Relaxed structures from a DFT study of gaseous Zr(GeH3)Cl3; name: trichloro(germyl)zirconium

They can include metastable forms and fragments. An ion may have rearranged or come apart. Learned potentials proposed many of the starting structures.

The neutral form of Zr(GeH3)Cl3 (3 Cl, 1 Ge, 3 H and 1 Zr atoms, singlet), relaxed in ωB97X-D3(BJ):
8
pbc="F F F"
Zr 0.873 -0.37 -0.979
Ge -0.857 0.364 0.958
H -0.121 0.772 2.246
H -1.72 1.561 0.523
H -1.815 -0.784 1.322
Cl 2.166 1.523 -1.277
Cl 1.985 -2.167 -0.039
Cl -0.51 -0.899 -2.755

The cation of Zr(GeH3)Cl3 (3 Cl, 1 Ge, 3 H and 1 Zr atoms, charge +1, doublet), relaxed in ωB97X-D3(BJ):
8
pbc="F F F"
Zr 0.66 -0.498 -1.009
Ge -0.604 0.67 1.271
H -0.696 -0.154 2.539
H -1.073 2.108 1.179
H -1.232 -0.169 0.049
Cl 1.524 1.472 -1.757
Cl 2.03 -1.804 0.256
Cl -0.61 -1.626 -2.528

The anion of Zr(GeH3)Cl3 (3 Cl, 1 Ge, 3 H and 1 Zr atoms, charge -1, doublet), relaxed in ωB97X-D3(BJ):
8
pbc="F F F"
Zr 0.837 -0.398 -1.048
Ge -0.748 0.385 1.035
H -0.077 0.8 2.386
H -1.66 1.62 0.751
H -1.788 -0.673 1.519
Cl 1.946 1.703 -1.453
Cl 1.738 -2.405 -0.069
Cl -0.248 -1.032 -3.121
